Relaxed surfaces of Li2PdBr4 (Cmce)

Miller indices refer to the conventional cell with roughly a = 10.5 Å, b = 8.1 Å, c = 8.0 Å. A slab's termination, or an adsorbate's site, needn't be the most stable one. Unless it was free, the lattice is the bulk crystal's, which may come from another functional.

A (111) slab (16 Br, 8 Li and 4 Pd atoms), relaxed in r2SCAN+rVV10 with the first 10 atoms held:
28
Lattice="6.507 0 0 1.7566 10.0579 0 0 0 23.5331" pbc="T T F"
Br 2.779 1.321 10.485
Li 1.489 3.797 10.533
Br 6.911 6.35 10.485
Li 5.637 8.813 10.549
Br 3.435 7.769 11.492
Br 6.065 2.89 12.041
Li 3.864 1.846 12.984
Br 2.59 4.309 13.048
Li 1.505 6.862 13
Br 6.722 9.338 13.048
Br 1.307 6.787 7.137
Br 6.771 3.103 8.172
Li 5.754 5.815 8.206
Br 4.32 8.272 8.161
Li 1.459 0.627 8.432
Br 3.717 4.469 9.19
Br 7.486 10.032 9.25
Pd 4.76 2.235 9.296
Pd 2.366 7.287 9.303
Pd 0.628 3.372 14.23
Pd 4.74 8.424 14.237
Br 2.015 0.627 14.283
Br 5.784 6.19 14.343
Li 8.041 10.032 15.101
Li 3.747 4.844 15.327
Br 5.181 2.388 15.372
Br 2.73 7.556 15.361
Br 1.687 3.873 16.396

A (111) slab (16 Br, 8 Li and 4 Pd atoms), relaxed in r2SCAN+rVV10 with the first 15 atoms held:
28
Lattice="6.507 0 0 1.7566 10.0579 0 0 0 23.5331" pbc="T T F"
Br 1.307 6.787 5.887
Br 6.771 3.103 6.922
Br 4.32 8.272 6.911
Li 5.754 5.815 6.956
Li 1.459 0.627 7.182
Br 3.717 4.469 7.94
Pd 4.76 2.235 8.046
Br 7.486 10.032 8
Pd 2.366 7.287 8.053
Br 2.779 1.321 9.235
Br 6.911 6.35 9.235
Li 1.489 3.797 9.283
Li 5.637 8.813 9.299
Br 3.435 7.769 10.242
Br 6.065 2.89 10.791
Br 2.582 4.324 11.743
Li 3.926 1.902 11.783
Li 1.519 6.857 11.823
Br 6.7 9.291 11.754
Br 2.03 0.628 13.012
Pd 0.643 3.376 12.963
Pd 4.734 8.415 12.982
Br 5.776 6.181 13.114
Li 8.049 10.014 13.791
Li 3.745 4.847 14.048
Br 5.206 2.38 14.118
Br 2.726 7.569 14.13
Br 1.712 3.874 15.124

A (111) slab with CO added as an adsorbate (16 Br, 1 C, 8 Li, 1 O and 4 Pd atoms), relaxed in r2SCAN+rVV10 with the first 15 atoms held:
30
Lattice="6.507 0 0 1.7566 10.0579 0 0 0 23.5331" pbc="T T F"
Br 1.307 6.787 5.887
Br 6.771 3.103 6.922
Br 4.32 8.272 6.911
Li 5.754 5.815 6.956
Li 1.459 0.627 7.182
Br 3.717 4.469 7.94
Pd 4.76 2.235 8.046
Br 7.486 10.032 8
Pd 2.366 7.287 8.053
Br 2.779 1.321 9.235
Br 6.911 6.35 9.235
Li 1.489 3.797 9.283
Li 5.637 8.813 9.299
Br 3.435 7.769 10.242
Br 6.065 2.89 10.791
Br 2.588 4.313 11.737
Br 6.698 9.321 11.744
Li 3.906 1.893 11.821
Li 1.54 6.87 11.814
Br 1.976 0.606 13.049
Pd 0.645 3.379 12.962
Pd 4.759 8.422 13.005
Br 5.825 6.195 13.11
Li 7.926 9.95 13.907
Li 3.756 4.851 14.03
Br 5.184 2.443 14.118
Br 2.773 7.506 14.134
Br 1.719 3.874 15.125
C 6.401 9.231 15.409
O 5.737 8.935 16.267

A (111) slab with CO added as an adsorbate (16 Br, 1 C, 8 Li, 1 O and 4 Pd atoms), relaxed in r2SCAN+rVV10 with the first 15 atoms held:
30
Lattice="6.507 0 0 1.7566 10.0579 0 0 0 23.5331" pbc="T T F"
Br 1.307 6.787 5.887
Br 6.771 3.103 6.922
Br 4.32 8.272 6.911
Li 5.754 5.815 6.956
Li 1.459 0.627 7.182
Br 3.717 4.469 7.94
Pd 4.76 2.235 8.046
Br 7.486 10.032 8
Pd 2.366 7.287 8.053
Br 2.779 1.321 9.235
Br 6.911 6.35 9.235
Li 1.489 3.797 9.283
Li 5.637 8.813 9.299
Br 3.435 7.769 10.242
Br 6.065 2.89 10.791
Br 2.574 4.31 11.74
Li 3.911 1.902 11.795
Li 1.527 6.877 11.813
Br 6.724 9.314 11.807
Br 1.999 0.599 12.978
Pd 0.627 3.381 12.964
Pd 4.752 8.402 12.989
Br 5.812 6.182 13.111
Li 6.277 0 13.942
Li 3.722 4.872 14.03
Br 5.142 2.473 14.105
Br 2.764 7.488 14.118
Br 1.699 3.843 15.136
C 0.386 0.249 16.069
O 0.838 0.422 17.082
